Relaxed structures from a DFT study of Hf(OEt)4 adsorbed on amorphous Al2O3 with 7.2 OH per nm²

They can include metastable forms and reference structures, such as a clean host or a free molecule. Learned potentials proposed many of the starting structures, and made any amorphous part.

A slab (Al72C8H48HfO126), relaxed in r2SCAN+rVV10 with the first 104 atoms held:
255
Lattice="14.9465 0 0 -0.4733 14.8365 0 0 0 36" pbc="T T F"
H 10.179 3.767 5
H 2.469 11.185 5
H 1.038 0.044 5.199
H 8.275 7.462 5.199
H 3.041 3.541 5.731
H 10.277 10.959 5.731
O 0.355 0.411 5.761
O 10.582 3.503 5.829
O 7.592 7.829 5.761
O 2.872 10.921 5.829
H 12.92 3.476 6.071
H 5.21 10.895 6.071
O 3.419 3.941 6.52
O 10.655 11.36 6.52
H 5.532 0.909 6.611
H 12.769 8.327 6.611
O 12.959 4.206 6.703
H 6.51 6.627 6.696
O 5.249 11.624 6.703
H 13.746 14.045 6.696
O 0.907 3.279 6.923
O 9.609 5.759 6.856
O 8.144 10.697 6.923
O 1.899 13.177 6.856
O 2.869 1.349 7.008
O 5.553 1.782 7.013
O 10.105 8.767 7.008
O 12.79 9.2 7.013
O 9.796 0.95 7.106
Al 0.861 1.464 7.097
Al 9.611 2.621 7.104
O 7.967 3.343 7.13
Al 11.228 4.802 7.081
O 2.086 8.368 7.106
Al 8.097 8.883 7.097
Al 1.901 10.039 7.104
O 0.257 10.761 7.13
Al 3.518 12.22 7.081
O 6.423 5.827 7.281
O 13.659 13.245 7.281
Al 8.091 5.105 7.485
Al 0.382 12.523 7.485
Al 4.02 2.601 7.626
O 11.853 6.381 7.639
Al 11.257 10.019 7.626
O 4.143 13.8 7.639
O 14.057 1.818 7.656
O 6.348 9.236 7.656
Al 2.06 4.405 7.78
Al 10.14 7.227 7.85
Al 9.296 11.824 7.78
Al 2.43 14.646 7.85
Al 14.329 3.701 7.858
Al 6.62 11.12 7.858
O 3.364 5.818 8.201
O 10.601 13.236 8.201
Al 6.812 2.434 8.336
O 10.482 3.667 8.326
Al 14.049 9.853 8.336
O 2.772 11.086 8.326
Al 10.332 0.011 8.432
O 1.192 0.202 8.424
Al 2.622 7.429 8.432
O 8.428 7.62 8.424
O 5.396 3.583 8.509
O 0.506 5.039 8.528
Al 5.085 5.312 8.5
O 12.633 11.001 8.509
O 7.743 12.458 8.528
Al 12.322 12.73 8.5
O 2.82 3.28 8.972
O 10.057 10.698 8.972
Al 12.64 7.015 9.114
Al 4.93 14.433 9.114
O 6.635 0.832 9.174
Al 13.199 1.683 9.16
O 8.344 5.219 9.245
O 13.872 8.251 9.174
Al 5.489 9.102 9.16
O 0.634 12.637 9.245
O 11.574 0.961 9.329
O 3.864 8.38 9.329
O 13.266 3.426 9.36
O 5.556 10.844 9.36
O 3.74 0.205 9.503
O 10.977 7.623 9.503
O 8.234 2.634 9.619
O 0.524 10.053 9.619
Al 7.493 6.851 9.739
O 1.411 7.275 9.674
Al -0.216 14.27 9.739
O 8.648 14.694 9.674
Al 9.451 3.925 9.782
Al 1.741 11.344 9.782
O 5.783 6.028 9.955
O 13.02 13.446 9.955
O 13.334 5.786 10.122
O 5.624 13.205 10.122
Al 0.323 5.853 10.183
Al 7.559 13.271 10.183
O 14.385 0.993 10.252
O 6.675 8.411 10.252
Al 7.978 1.094 10.604
Al 0.268 8.512 10.604
Al 2.664 3.559 10.644
Al 12.508 4.335 10.699
Al 9.88 10.931 10.66
Al 4.807 11.747 10.7
O 10.702 4.462 10.958
O 3.002 11.882 10.953
Al 2.941 0.417 11.087
Al 11.038 0.921 11.074
Al 10.139 7.809 11.071
Al 3.359 8.344 11.088
O 1.126 4.376 11.197
O 8.607 6.874 11.207
O 8.365 11.83 11.181
O 0.908 14.362 11.216
O 4.002 4.343 11.512
O 9.83 9.45 11.505
O 11.219 11.734 11.544
O 9.547 1.713 11.562
O 2.822 2.104 11.58
O 0.147 6.925 11.618
O 1.855 9.122 11.566
O 7.369 14.349 11.612
O 12.353 2.024 11.681
Al 5.189 5.758 11.69
O 4.677 9.464 11.678
Al 12.421 13.17 11.706
O 6.636 1.701 11.776
O 13.869 9.115 11.765
Al 13.957 1.242 11.892
Al 6.284 8.67 11.902
O 3.73 6.924 12.07
O 10.942 14.337 12.052
O 11.361 7.231 12.183
O 3.664 14.609 12.185
O 6.637 4.776 12.341
O 13.908 12.196 12.302
O 12.694 4.53 12.505
O 6.236 7.08 12.541
O 5.004 11.954 12.512
O 13.464 14.494 12.539
Al 7.819 6.294 12.72
Al 0.113 13.72 12.716
Al 5.419 0.791 12.786
Al 6.639 3.116 12.839
Al 10.833 4.859 12.816
Al 12.64 8.235 12.789
Al 13.912 10.537 12.803
Al 7.953 11.278 12.849
Al 3.144 12.299 12.806
Al 0.679 3.841 12.878
O 14.477 2.513 12.952
O 6.822 9.936 12.971
Al 3.661 3.431 13.055
Al 11.001 11.045 13.188
Al 9.473 2.071 13.301
Al 0.333 6.89 13.322
Al 1.795 9.477 13.308
O 1.415 12.597 13.339
Al 7.569 14.304 13.31
O 9.107 5.174 13.372
O 5.056 2.454 13.504
Al 12.552 2.772 13.467
O 10.794 3.177 13.545
O 12.318 9.925 13.5
Al 4.861 10.214 13.463
O 3.101 10.607 13.537
H 1.004 11.687 13.649
H 8.684 4.265 13.686
O 8.072 2.938 13.807
O 2.046 3.116 13.8
O 0.105 5.213 13.8
O 0.386 10.349 13.782
O 9.368 10.636 13.78
O 7.361 12.629 13.798
O 9.485 0.349 13.854
O 3.939 5.084 13.923
Al 3.504 6.982 13.936
O 13.616 7.23 13.91
O 8.589 7.497 13.905
O 1.787 7.755 13.881
O 11.454 12.655 13.937
Al 10.756 14.433 13.907
O 5.917 14.639 13.92
O 1.316 0.039 13.959
Al 13.164 5.44 14.078
Al 5.469 12.855 14.095
O 12.281 1.089 14.249
O 4.596 8.523 14.185
O 11.393 5.755 14.335
O 3.696 13.177 14.344
Al 8.83 9.106 14.597
Al 1.507 1.643 14.685
Al 9.883 6.552 14.85
O 13.123 3.793 14.929
H 3.969 5.035 14.896
O 5.428 11.211 14.945
H 11.864 12.547 14.877
Al 2.176 13.95 14.869
H 4.835 8.427 15.116
H 12.457 1.143 15.23
H 13.947 3.407 15.307
O 10.328 8.336 15.311
H 6.25 10.835 15.326
O 3.032 0.893 15.373
H 14.159 11.68 15.485
O 3.591 6.703 15.704
O 10.458 14.146 15.701
O 0.312 2.21 15.796
O 7.678 9.682 15.768
H 12.591 9.842 16.015
H 9.643 14.578 15.969
H 3.577 1.172 16.109
H 10.857 8.613 16.061
H 14.671 1.591 16.25
H 11.021 3.022 16.344
O 9.214 5.942 16.309
H 2.943 7.115 16.274
O 12.461 12.533 16.271
O 1.555 13.236 16.306
C 13.604 11.691 16.428
H 9.318 5.022 16.549
H 7.467 9.103 16.503
H 1.858 12.355 16.529
C 13.197 10.284 16.809
O 12.79 1.046 16.889
H 14.082 9.657 16.936
H 8.307 12.71 16.851
H 7.775 14.387 17.13
H 14.268 12.125 17.177
C 11.094 2.722 17.392
H 13.233 2.961 17.496
Hf 11.774 14.014 17.459
H 10.335 1.965 17.609
C 7.912 13.405 17.596
C 12.482 2.19 17.693
H 12.635 10.287 17.747
H 6.927 13.049 17.907
H 10.886 3.598 18.013
O 10.12 13.949 18.456
H 0.749 13.257 18.708
H 12.566 1.918 18.754
C 8.836 13.504 18.8
O 13.071 13.824 18.867
H 8.91 12.524 19.287
H 8.413 14.198 19.537
H -0.069 11.973 19.622
C 0.258 13.015 19.653
H 14.841 0.138 19.939
C 14.022 13.934 19.887
H 0.984 13.119 20.463
H 13.543 13.702 20.847

A slab (Al72H28O122), relaxed in r2SCAN+rVV10 with the first 104 atoms held:
222
Lattice="14.9465 0 0 -0.4733 14.8365 0 0 0 29" pbc="T T F"
H 10.179 3.767 5
H 2.469 11.185 5
H 1.038 0.044 5.199
H 8.275 7.462 5.199
H 3.041 3.541 5.731
H 10.277 10.959 5.731
O 0.355 0.411 5.761
O 10.582 3.503 5.829
O 7.592 7.829 5.761
O 2.872 10.921 5.829
H 12.92 3.476 6.071
H 5.21 10.895 6.071
O 3.419 3.941 6.52
O 10.655 11.36 6.52
H 5.532 0.909 6.611
H 12.769 8.327 6.611
O 12.959 4.206 6.703
H 6.51 6.627 6.696
O 5.249 11.624 6.703
H 13.746 14.045 6.696
O 0.907 3.279 6.923
O 9.609 5.759 6.856
O 8.144 10.697 6.923
O 1.899 13.177 6.856
O 2.869 1.349 7.008
O 5.553 1.782 7.013
O 10.105 8.767 7.008
O 12.79 9.2 7.013
O 9.796 0.95 7.106
Al 0.861 1.464 7.097
Al 9.611 2.621 7.104
O 7.967 3.343 7.13
Al 11.228 4.802 7.081
O 2.086 8.368 7.106
Al 8.097 8.883 7.097
Al 1.901 10.039 7.104
O 0.257 10.761 7.13
Al 3.518 12.22 7.081
O 6.423 5.827 7.281
O 13.659 13.245 7.281
Al 8.091 5.105 7.485
Al 0.382 12.523 7.485
Al 4.02 2.601 7.626
O 11.853 6.381 7.639
Al 11.257 10.019 7.626
O 4.143 13.8 7.639
O 14.057 1.818 7.656
O 6.348 9.236 7.656
Al 2.06 4.405 7.78
Al 10.14 7.227 7.85
Al 9.296 11.824 7.78
Al 2.43 14.646 7.85
Al 14.329 3.701 7.858
Al 6.62 11.12 7.858
O 3.364 5.818 8.201
O 10.601 13.236 8.201
Al 6.812 2.434 8.336
O 10.482 3.667 8.326
Al 14.049 9.853 8.336
O 2.772 11.086 8.326
Al 10.332 0.011 8.432
O 1.192 0.202 8.424
Al 2.622 7.429 8.432
O 8.428 7.62 8.424
O 5.396 3.583 8.509
O 0.506 5.039 8.528
Al 5.085 5.312 8.5
O 12.633 11.001 8.509
O 7.743 12.458 8.528
Al 12.322 12.73 8.5
O 2.82 3.28 8.972
O 10.057 10.698 8.972
Al 12.64 7.015 9.114
Al 4.93 14.433 9.114
O 6.635 0.832 9.174
Al 13.199 1.683 9.16
O 8.344 5.219 9.245
O 13.872 8.251 9.174
Al 5.489 9.102 9.16
O 0.634 12.637 9.245
O 11.574 0.961 9.329
O 3.864 8.38 9.329
O 13.266 3.426 9.36
O 5.556 10.844 9.36
O 3.74 0.205 9.503
O 10.977 7.623 9.503
O 8.234 2.634 9.619
O 0.524 10.053 9.619
Al 7.493 6.851 9.739
O 1.411 7.275 9.674
Al -0.216 14.27 9.739
O 8.648 14.694 9.674
Al 9.451 3.925 9.782
Al 1.741 11.344 9.782
O 5.783 6.028 9.955
O 13.02 13.446 9.955
O 13.334 5.786 10.122
O 5.624 13.205 10.122
Al 0.323 5.853 10.183
Al 7.559 13.271 10.183
O 14.385 0.993 10.252
O 6.675 8.411 10.252
Al 7.978 1.094 10.604
Al 0.268 8.512 10.604
Al 2.664 3.558 10.642
Al 9.902 10.975 10.642
Al 12.512 4.326 10.702
Al 4.795 11.752 10.705
O 10.706 4.461 10.956
O 2.992 11.869 10.957
Al 2.947 0.416 11.092
Al 11.053 0.918 11.084
Al 10.178 7.833 11.089
Al 3.344 8.332 11.079
O 1.128 4.38 11.192
O 8.623 6.934 11.21
O 8.366 11.793 11.193
O 0.911 14.372 11.201
O 4.007 4.343 11.498
O 11.25 11.752 11.504
O 9.553 1.7 11.569
O 2.83 2.109 11.582
O 0.144 6.92 11.619
O 1.84 9.117 11.566
O 10.061 9.522 11.58
O 7.386 14.335 11.621
O 12.366 2.037 11.666
Al 5.188 5.747 11.69
O 4.65 9.45 11.671
Al 12.429 13.175 11.685
O 6.649 1.694 11.777
O 13.91 9.107 11.807
Al 13.964 1.232 11.902
Al 6.246 8.654 11.898
O 3.715 6.918 12.068
O 10.961 14.334 12.064
O 11.389 7.205 12.176
O 3.681 14.623 12.179
O 6.656 4.769 12.315
O 13.893 12.186 12.301
O 12.7 4.533 12.512
O 6.231 7.064 12.532
O 4.987 11.939 12.514
O 13.475 14.473 12.524
Al 7.824 6.288 12.708
Al 0.145 13.72 12.719
Al 5.429 0.79 12.796
Al 6.655 3.113 12.83
Al 10.838 4.851 12.814
Al 12.663 8.199 12.8
Al 13.846 10.549 12.797
Al 3.1 12.288 12.831
Al 0.688 3.834 12.872
Al 7.917 11.258 12.871
O 14.479 2.517 12.956
Al 3.675 3.423 13.039
O 6.78 9.921 12.962
Al 10.898 10.85 13.047
Al 9.488 2.052 13.312
Al 0.338 6.864 13.322
Al 1.809 9.459 13.296
Al 7.578 14.292 13.325
O 9.114 5.164 13.35
O 1.437 12.661 13.365
O 5.074 2.463 13.5
Al 12.567 2.786 13.46
O 10.805 3.168 13.54
O 12.303 9.876 13.497
Al 4.851 10.213 13.46
O 3.087 10.586 13.55
H 8.687 4.243 13.662
O 8.09 2.943 13.798
O 2.062 3.135 13.789
O 0.107 5.197 13.803
O 0.383 10.405 13.796
O 9.289 10.537 13.791
H 0.788 11.361 13.818
O 7.346 12.617 13.805
O 1.268 0.097 13.937
O 9.5 0.331 13.88
O 3.981 5.085 13.904
Al 3.506 6.971 13.936
O 13.632 7.216 13.93
O 8.57 7.466 13.915
O 1.769 7.763 13.884
O 11.2 12.493 13.911
Al 10.743 14.395 13.933
O 5.925 14.636 13.924
Al 13.164 5.428 14.097
Al 5.45 12.853 14.098
O 12.316 1.09 14.175
O 4.592 8.511 14.178
O 11.391 5.754 14.337
O 3.698 13.162 14.359
Al 1.558 1.654 14.681
Al 8.767 9.054 14.655
Al 2.107 13.892 14.785
O 13.119 3.788 14.945
H 4.029 5.018 14.874
Al 9.862 6.512 14.856
O 5.412 11.198 14.943
H 11.232 12.447 14.884
H 12.645 0.968 15.075
H 4.889 8.411 15.091
O 3.071 0.862 15.294
H 13.93 3.41 15.349
H 6.216 10.812 15.347
O 10.278 8.296 15.358
O 3.559 6.669 15.692
O 10.825 14.083 15.69
O 0.39 2.25 15.824
O 7.582 9.597 15.8
H 3.673 1.102 15.999
H 10.804 8.559 16.113
O 9.175 5.881 16.295
H 2.979 7.146 16.282
O 1.421 13.304 16.255
H 10.255 14.565 16.287
H 9.281 4.963 16.538
H 0.189 1.708 16.588
H 7.408 9.059 16.574
H 1.746 12.495 16.646

The free adsorbate (C8H20HfO4), relaxed in r2SCAN+rVV10:
33
C8H20HfO4
Hf -0.026 -0.041 -0.044
C 2.813 -2.597 0.391
C 1.418 -2.807 0.947
O 0.577 -1.735 0.634
H 3.459 -3.443 0.634
H 2.778 -2.487 -0.694
H 3.257 -1.692 0.811
H 0.985 -3.729 0.54
H 1.459 -2.923 2.037
C -2.411 2.253 1.989
C -0.96 2.002 2.35
O -0.343 1.154 1.425
H -2.966 1.313 1.97
H -2.485 2.713 1.002
H -2.881 2.917 2.717
H -0.891 1.553 3.348
H -0.41 2.951 2.383
C 2.463 2.801 -0.858
C 2.28 1.572 -1.727
O 1.326 0.702 -1.189
H 1.522 3.347 -0.767
H 2.788 2.514 0.144
H 3.212 3.47 -1.287
H 3.232 1.036 -1.829
H 1.965 1.867 -2.736
C -2.84 -2.35 -1.399
C -2.753 -0.862 -1.679
O -1.648 -0.286 -1.043
H -1.942 -2.857 -1.756
H -2.931 -2.532 -0.327
H -3.706 -2.787 -1.9
H -2.676 -0.684 -2.758
H -3.664 -0.359 -1.332
